Relaxed point defects in BiV7Ba12O32 (Cm)

Each is one defect in a periodic cell, named by the atoms that it adds and removes. Nearby atoms may have rearranged, and its site needn't be the most stable one. Unless it was free, the lattice is the bulk crystal's, which may come from another functional.

One O vacancy (Ba24Bi2O63V14), relaxed in r2SCAN:
103
Lattice="3.5594 5.841 9.1432 -3.5594 5.841 -9.1432 -15.7809 11.682 0.0028" pbc="T T T"
O -6.926 8.721 -7.11
O -14.789 14.621 -7.07
O -10.275 11.679 -6.679
O -18.109 17.507 -6.645
V -3.548 5.828 -5.425
V -11.438 11.676 -5.424
O -15.831 16.115 -4.767
O -15.819 18.899 -4.779
O -8.056 10.268 -4.714
O -8.02 13.089 -4.707
Ba -5.735 8.729 -4.592
O -3.375 7.226 -4.459
Ba -13.609 14.368 -4.483
O -3.348 4.452 -4.431
O -11.244 10.295 -4.434
O -11.239 13.056 -4.435
O -11.353 15.983 -4.372
O -3.338 10.082 -4.275
V -7.854 11.674 -3.752
V -15.703 17.51 -3.779
O -14.212 11.677 -3.09
O -6.324 5.79 -3.023
O -6.345 11.646 -2.951
O -14.204 17.502 -2.981
Ba -1.741 2.939 -2.665
Ba -9.642 8.737 -2.741
Ba -1.738 8.722 -2.654
Ba -9.642 14.606 -2.739
O -1.169 5.838 -2.595
O -9.088 11.685 -2.553
O -4.513 8.651 -2.088
O -12.36 14.459 -2.044
Ba -11.793 17.513 -1.979
Ba -3.947 5.832 -1.887
Ba -11.789 11.672 -1.899
Ba -3.935 11.661 -1.811
O -7.261 8.797 -1.576
O -15.102 14.55 -1.61
O -7.253 14.567 -1.593
O -15.102 20.42 -1.615
V -5.715 8.728 -0.872
V -13.58 14.559 -0.85
V -5.714 14.608 -0.872
V -13.584 20.469 -0.85
Ba -7.729 11.648 -0.217
Ba -15.69 17.533 -0.173
O -2.262 4.308 -0.149
O -2.3 7.334 -0.147
O -2.213 10.118 -0.096
O -10.199 10.204 -0.093
O -10.182 13.129 -0.068
O -2.278 13.207 -0.143
O -10.169 15.957 -0.13
O -10.157 19.06 -0.111
Ba 0.002 0.043 0.015
O -5.481 13.175 0.045
O -5.582 4.308 0.137
O -5.587 7.332 0.117
O -5.462 10.148 0.06
O -13.389 15.998 0.052
O -13.375 19.046 0.074
O -13.474 10.171 0.173
O -13.444 13.189 0.188
V -2.123 2.92 0.854
V -2.116 8.701 0.878
V -10.013 8.79 0.862
V -10.014 14.56 0.864
O -0.6 2.888 1.619
O -8.498 8.846 1.627
O -8.501 14.55 1.635
O -0.61 8.59 1.674
Ba -4.012 5.827 1.849
Ba -11.862 11.672 1.804
Ba -11.762 17.513 1.789
Ba -3.939 11.669 1.88
O -3.365 8.747 2.049
O -11.233 14.578 2.073
O -6.625 11.677 2.345
O -14.425 17.497 2.265
Ba -6.138 8.818 2.714
Ba -13.974 14.541 2.697
Ba -6.136 14.519 2.712
Ba -13.973 20.486 2.685
O -1.848 5.647 3.011
O -1.535 11.622 3.01
O -9.462 17.522 3.08
Bi -8.313 11.671 3.509
Bi -0.017 5.831 3.701
O -4.501 10.283 4.433
O -12.439 16.113 4.445
O -12.452 18.906 4.434
O -4.467 13.085 4.453
Ba -2.185 8.882 4.589
Ba -10.044 14.816 4.656
O 0.158 7.449 4.838
O -7.791 13.202 4.77
V -4.311 11.676 5.416
V -12.235 17.513 5.41
O 2.379 5.834 6.663
O -5.501 11.682 6.651
O -0.946 8.853 7.063
O -8.803 14.729 7.101
Ba -4.308 11.654 9.114
